Relaxed surfaces of WMo (Cmmm)

Miller indices refer to the conventional cell with roughly a = 3.2 Å, b = 4.5 Å, c = 4.5 Å. A slab's termination, or an adsorbate's site, needn't be the most stable one. Unless it was free, the lattice is the bulk crystal's, which may come from another functional.

A (112) slab (18 Mo and 18 W atoms), relaxed in r2SCAN:
36
Lattice="2.7373 0 0 0.9185 13.6523 0 0 0 29.9409" pbc="T T F"
W 0.064 0.067 7.595
Mo 1.886 2.46 8.311
Mo 0.969 9.315 8.374
W 2.764 11.704 9.047
W 0.935 4.869 9.146
Mo 0.903 0.498 9.92
Mo 2.743 7.297 9.853
W 2.748 2.929 10.75
W 1.796 9.744 10.726
Mo 1.8 5.373 11.586
Mo 0.897 12.183 11.586
W 0.905 7.8 12.411
W 1.83 0.979 12.464
Mo 0.923 3.427 13.29
Mo 2.745 10.239 13.293
W 2.738 5.861 14.132
W 1.838 12.674 14.135
Mo 2.735 1.461 14.97
Mo 1.826 8.288 14.97
W 1.814 3.901 15.806
W 0.913 10.714 15.809
Mo 0.906 6.336 16.648
Mo 2.729 13.148 16.651
W 0.902 1.944 17.477
W 2.747 8.776 17.53
Mo 2.754 4.392 18.355
Mo 1.852 11.202 18.355
W 1.855 6.831 19.215
W 3.641 13.646 19.191
Mo 1.83 2.425 20.021
Mo 0.909 9.278 20.088
W 2.716 11.706 20.795
W 0.888 4.871 20.894
Mo 0.847 0.463 21.63
Mo 2.683 7.26 21.567
W 2.669 2.856 22.346

A (130) slab (12 Mo and 12 W atoms), relaxed in r2SCAN with the first 10 atoms held:
24
Lattice="4.4683 0 0 0 5.24 0 0 0 30.2408" pbc="T T F"
W 0 1.907 12.088
Mo 2.234 0.479 12.762
W 0 4.29 13.436
Mo 2.234 2.861 14.109
W 0 1.432 14.783
Mo 2.234 0.004 15.457
W 0 3.815 16.131
Mo 2.234 2.386 16.805
W 0 0.957 17.479
Mo 2.234 4.769 18.153
Mo 2.234 1.356 7.619
W 0 5.235 8.17
Mo 2.234 3.778 8.762
W 0 2.405 9.325
Mo 2.234 0.94 10.049
W 0 4.779 10.718
Mo 2.234 3.328 11.394
W 0 3.341 18.849
Mo 2.234 1.896 19.53
W 0 0.493 20.177
Mo 2.234 4.261 20.948
W 0 2.893 21.497
Mo 2.234 1.423 22.078
W 0 0.088 22.628

A (201) slab (10 Mo and 10 W atoms), relaxed in r2SCAN with the first 8 atoms held:
20
Lattice="4.471 0 0 2.2355 4.7393 0 0 0 28.8893" pbc="T T F"
W 4.471 3.16 11.838
Mo 4.471 0.527 12.583
W 2.235 2.633 13.328
Mo 2.235 0 14.072
W 4.471 2.107 14.817
Mo 2.235 4.213 15.562
W 2.235 1.58 16.306
Mo 4.471 3.686 17.051
W 2.235 4.699 7.582
Mo 2.235 2.198 8.197
W 4.471 4.227 8.862
Mo 4.471 1.588 9.547
W 2.235 3.657 10.373
Mo 2.235 1.041 11.102
W 4.471 1.073 17.791
Mo 2.235 3.191 18.516
W 2.235 0.528 19.329
Mo 4.471 2.613 20.079
W 2.235 4.625 20.65
Mo 2.235 2.152 21.335
